Relaxed structures: R-3m CaCN2(11-20) on P-3m1 CaMg2N2(0001)

3 cells of CaCN2(11-20) on 8 of CaMg2N2(0001), with [1-100] along [1-100]; the film is strained by −3.9% and −5.0% in the plane and +4.4% along its normal. The learned potential PET-MAD placed the film on the substrate, for up to three pairs of terminations. DFT then relaxed up to 6 Å on each side of the interface, with the rest of the substrate held and the rest of the film rigid, and the same atoms of each slab alone.

The interface (30 C, 54 Ca, 48 Mg and 108 N atoms), relaxed in r2SCAN+rVV10:
240
Lattice="0 6.1023 0 -14.0926 0 0 0 0 50.4" pbc="T T F"
Mg -12.331 1.019 7.213
Mg -8.808 1.019 7.213
Mg -5.285 1.019 7.213
Mg -1.761 1.019 7.213
Mg -10.569 4.07 7.213
Mg -7.046 4.07 7.213
Mg -3.523 4.07 7.213
Mg 0 4.07 7.213
N -10.569 2.035 7.804
N -7.046 2.035 7.804
N -3.522 2.035 7.804
N 0.001 2.035 7.804
N -12.33 5.086 7.804
N -8.807 5.086 7.804
N -5.284 5.086 7.804
N -1.761 5.086 7.804
Ca -14.086 0.004 9.406
Ca -10.563 0.004 9.406
Ca -7.04 0.004 9.406
Ca -3.517 0.004 9.406
Ca -12.324 3.055 9.406
Ca -8.801 3.055 9.406
Ca -5.278 3.055 9.406
Ca -1.755 3.055 9.406
N -12.33 1.017 11.032
N -8.807 1.017 11.032
N -5.284 1.017 11.032
N -1.761 1.017 11.032
N -10.569 4.068 11.032
N -7.045 4.068 11.032
N -3.522 4.068 11.032
N 0.001 4.068 11.032
Mg -10.569 2.034 11.577
Mg -7.046 2.034 11.577
Mg -3.523 2.034 11.577
Mg 0.001 2.034 11.577
Mg -12.33 5.085 11.577
Mg -8.807 5.085 11.577
Mg -5.284 5.085 11.577
Mg -1.761 5.085 11.577
Mg -12.331 1.017 13.266
Mg -8.808 1.017 13.266
Mg -5.285 1.017 13.266
Mg -1.762 1.017 13.266
Mg -10.569 4.068 13.266
Mg -7.046 4.068 13.266
Mg -3.523 4.068 13.266
Mg 0 4.068 13.266
N -10.569 2.034 13.825
N -7.046 2.034 13.825
N -3.523 2.034 13.825
N 0 2.034 13.825
N -12.331 5.085 13.825
N -8.808 5.085 13.825
N -5.285 5.085 13.825
N -1.762 5.085 13.825
Ca -10.569 0 15.441
Ca -7.046 0 15.441
Ca -3.523 0 15.441
Ca 0 0 15.441
Ca -12.331 3.051 15.441
Ca -8.808 3.051 15.441
Ca -5.285 3.051 15.441
Ca -1.762 3.051 15.441
N -12.331 1.017 17.058
N -8.808 1.017 17.058
N -5.285 1.017 17.058
N -1.762 1.017 17.058
N -10.569 4.068 17.058
N -7.046 4.068 17.058
N -3.523 4.068 17.058
N 0 4.068 17.058
Mg -10.569 2.034 17.616
Mg -7.046 2.034 17.616
Mg -3.523 2.034 17.616
Mg 0 2.034 17.616
Mg -12.331 5.085 17.616
Mg -8.808 5.085 17.616
Mg -5.285 5.085 17.616
Mg -1.762 5.085 17.616
Mg -12.333 1.033 19.317
Mg -8.806 1.027 19.328
Mg -5.288 1.005 19.32
Mg -1.759 1.014 19.294
Mg -14.074 4.057 19.306
Mg -10.563 4.058 19.323
Mg -7.055 4.071 19.321
Mg -3.533 4.078 19.307
N -10.564 2.038 19.89
N -7.048 2.044 19.889
N -3.517 2.032 19.861
N -0.012 2.026 19.859
N -12.32 5.089 19.868
N -8.813 5.079 19.899
N -5.294 5.079 19.866
N -1.754 5.088 19.857
Ca -1.767 3.115 21.416
Ca -14.049 6.048 21.447
Ca -10.579 0.037 21.453
Ca -7.08 0.041 21.501
Ca -3.508 0.015 21.49
Ca -12.339 3.046 21.548
Ca -5.253 3.01 21.456
Ca -8.779 3.017 21.578
N -12.367 1.014 22.943
N -8.806 1.002 22.926
N -5.257 1.027 22.936
N -0.013 4.031 22.904
N -3.518 4.09 22.9
N -7.044 4.099 23.526
N -1.811 0.975 23.604
Mg -0.006 2.032 23.628
N -10.673 3.99 23.611
Mg -5.198 5.136 23.565
Mg -10.554 1.841 23.729
Mg -3.602 2.166 23.727
Mg -1.742 4.898 23.735
Mg -6.987 1.916 23.823
Mg -12.469 5.185 23.767
Mg -8.895 5.177 23.84
N -10.566 1.271 25.933
N -6.272 2.003 25.931
N -1.331 4.619 25.931
C -0.128 4.861 25.95
N -13.029 5.146 25.918
C -9.582 0.541 25.983
Ca -2.226 0.746 25.971
C -5.065 2.217 25.974
N -3.866 2.474 25.955
Ca -11.457 3.39 25.965
Ca -7.047 4.245 26.01
N -8.613 5.904 26.02
N -12.964 2.247 27.599
C -0.058 1.995 27.748
Ca -2.615 3.701 27.749
N -3.603 5.885 27.736
Ca -11.911 0.093 27.774
Ca -7.419 1.261 27.829
N -6.001 5.414 27.833
C -4.802 5.663 27.786
N -1.245 1.721 27.9
N -8.349 3.422 27.9
C -9.502 3.813 27.988
N -10.661 4.199 28.059
N -6.12 2.393 29.612
C -0.218 4.872 29.646
N -13.104 5.08 29.637
Ca -2.504 0.697 29.71
N -10.82 0.918 29.742
C -4.912 2.576 29.658
N -3.705 2.773 29.705
Ca -11.988 2.947 29.711
Ca -7.153 4.571 29.744
N -1.423 4.663 29.657
N -8.422 0.455 29.837
C -9.622 0.686 29.787
N -13.06 1.733 31.616
Ca -7.23 1.709 31.613
N -1.398 1.687 31.614
C -0.182 1.712 31.614
N -10.793 3.721 31.614
C -9.577 3.746 31.614
Ca -2.532 3.743 31.613
N -8.362 3.767 31.616
Ca -11.927 5.777 31.613
N -6.095 5.755 31.614
C -4.88 5.78 31.614
N -3.665 5.801 31.616
N -10.793 0.67 33.527
C -9.577 0.695 33.528
N -8.362 0.716 33.529
Ca -2.532 0.692 33.526
Ca -11.927 2.726 33.526
N -6.095 2.704 33.527
C -4.88 2.729 33.528
N -3.665 2.75 33.529
N -1.398 4.738 33.527
N -13.06 4.785 33.529
Ca -7.23 4.76 33.526
C -0.182 4.763 33.528
N -13.06 1.733 35.442
Ca -7.23 1.709 35.44
N -1.398 1.687 35.441
C -0.182 1.712 35.441
N -10.793 3.721 35.441
C -9.577 3.746 35.441
Ca -2.532 3.743 35.44
N -8.362 3.767 35.442
Ca -11.927 5.777 35.44
N -6.095 5.755 35.441
C -4.88 5.78 35.441
N -3.665 5.801 35.442
N -10.793 0.67 37.354
C -9.577 0.695 37.355
N -8.362 0.716 37.356
Ca -2.532 0.692 37.353
Ca -11.927 2.726 37.353
N -6.095 2.704 37.354
C -4.88 2.729 37.355
N -3.665 2.75 37.356
N -1.398 4.738 37.354
N -13.06 4.785 37.356
Ca -7.23 4.76 37.353
C -0.182 4.763 37.355
Ca -7.221 1.709 39.24
Ca -2.524 3.743 39.24
Ca -11.919 5.777 39.24
N -1.399 1.65 39.296
C -0.179 1.709 39.303
N -13.052 1.769 39.306
N -10.794 3.684 39.296
C -9.574 3.743 39.303
N -8.354 3.803 39.306
N -6.096 5.718 39.296
C -4.877 5.777 39.303
N -3.657 5.837 39.306
N -10.775 0.65 41.142
C -9.559 0.696 41.147
N -6.078 2.684 41.142
C -4.862 2.73 41.147
N -1.38 4.718 41.142
C -0.164 4.764 41.147
N -8.344 0.74 41.163
N -3.646 2.774 41.163
N -13.041 4.808 41.163
Ca -2.521 0.69 41.282
Ca -11.916 2.724 41.282
Ca -7.219 4.758 41.282
Ca -7.192 1.711 42.953
Ca -2.494 3.745 42.953
Ca -11.889 5.779 42.953
N -13.039 1.612 43.136
N -1.387 1.785 43.141
N -8.341 3.646 43.136
N -10.782 3.819 43.141
N -3.644 5.68 43.136
N -6.085 5.854 43.141
C -0.166 1.701 43.155
C -9.561 3.735 43.155
C -4.863 5.769 43.155

The strained slab of R-3m CaCN2(11-20) alone (30 C, 30 Ca and 60 N atoms), relaxed in r2SCAN+rVV10:
120
Lattice="0 6.1023 0 -14.0926 0 0 0 0 30.72" pbc="T T F"
N -7.835 0.605 6.648
N -12.532 4.676 6.649
N -3.137 2.644 6.651
C -9.035 0.694 6.884
C -4.338 2.729 6.884
C -13.732 4.765 6.885
Ca -2.066 0.676 6.998
Ca -11.461 2.708 6.997
Ca -6.763 4.74 6.996
N -10.228 0.808 7.144
N -5.531 2.838 7.141
N -0.832 4.878 7.144
N -12.826 1.762 8.596
N -8.129 3.794 8.596
N -3.431 5.831 8.597
Ca -6.968 1.707 8.679
Ca -2.268 3.744 8.681
Ca -11.665 5.777 8.681
C -14.034 1.712 8.773
C -9.337 3.744 8.772
C -4.639 5.779 8.772
N -1.148 1.66 8.947
N -10.543 3.694 8.946
N -5.846 5.725 8.944
N -8.268 0.776 10.541
N -3.571 2.812 10.541
N -12.966 4.845 10.541
C -9.488 0.725 10.639
C -4.79 2.759 10.638
C -0.092 4.794 10.639
N -10.705 0.667 10.739
Ca -2.484 0.693 10.684
Ca -11.879 2.726 10.684
N -6.008 2.7 10.738
N -1.31 4.736 10.74
Ca -7.181 4.759 10.683
N -13.05 1.744 12.57
Ca -7.22 1.72 12.567
N -1.388 1.698 12.568
C -0.173 1.723 12.569
N -10.783 3.732 12.568
C -9.568 3.757 12.569
N -8.353 3.778 12.57
Ca -2.523 3.754 12.567
Ca -11.918 5.788 12.567
N -6.086 5.766 12.568
C -4.87 5.791 12.569
N -3.655 5.812 12.57
N -10.783 0.68 14.481
C -9.568 0.706 14.482
N -8.353 0.727 14.483
Ca -2.523 0.703 14.481
Ca -11.918 2.737 14.481
N -6.086 2.715 14.481
C -4.87 2.74 14.482
N -3.655 2.761 14.483
N -1.388 4.749 14.481
N -13.05 4.795 14.483
Ca -7.22 4.771 14.481
C -0.173 4.774 14.482
N -13.05 1.744 16.397
Ca -7.22 1.72 16.394
N -1.388 1.698 16.395
C -0.173 1.723 16.395
N -10.783 3.732 16.395
C -9.568 3.757 16.395
N -8.353 3.778 16.397
Ca -2.523 3.754 16.394
Ca -11.918 5.788 16.394
N -6.086 5.766 16.395
C -4.87 5.791 16.395
N -3.655 5.812 16.397
N -10.783 0.68 18.308
C -9.568 0.706 18.309
N -8.353 0.727 18.31
Ca -2.523 0.703 18.308
Ca -11.918 2.737 18.308
N -6.086 2.715 18.308
C -4.87 2.74 18.309
N -3.655 2.761 18.31
N -1.388 4.749 18.308
N -13.05 4.795 18.31
Ca -7.22 4.771 18.308
C -0.173 4.774 18.309
Ca -7.212 1.72 20.194
Ca -2.514 3.754 20.194
Ca -11.909 5.788 20.194
N -1.389 1.66 20.25
C -0.17 1.72 20.257
N -13.042 1.779 20.26
N -10.785 3.695 20.25
C -9.565 3.754 20.257
N -8.345 3.813 20.26
N -6.087 5.729 20.25
C -4.867 5.788 20.257
N -3.647 5.848 20.26
N -10.766 0.661 22.096
C -9.55 0.707 22.101
N -8.334 0.75 22.117
N -6.069 2.695 22.096
C -4.852 2.741 22.101
N -3.637 2.784 22.117
N -1.371 4.729 22.096
N -13.032 4.819 22.117
C -0.155 4.775 22.101
Ca -2.512 0.7 22.236
Ca -11.907 2.734 22.236
Ca -7.209 4.769 22.236
Ca -7.182 1.721 23.908
Ca -2.485 3.756 23.908
Ca -11.88 5.79 23.908
N -13.029 1.622 24.09
C -0.156 1.712 24.109
N -1.377 1.796 24.096
C -9.552 3.746 24.109
N -8.332 3.656 24.09
N -10.773 3.83 24.096
N -3.634 5.691 24.09
C -4.854 5.78 24.109
N -6.075 5.864 24.096
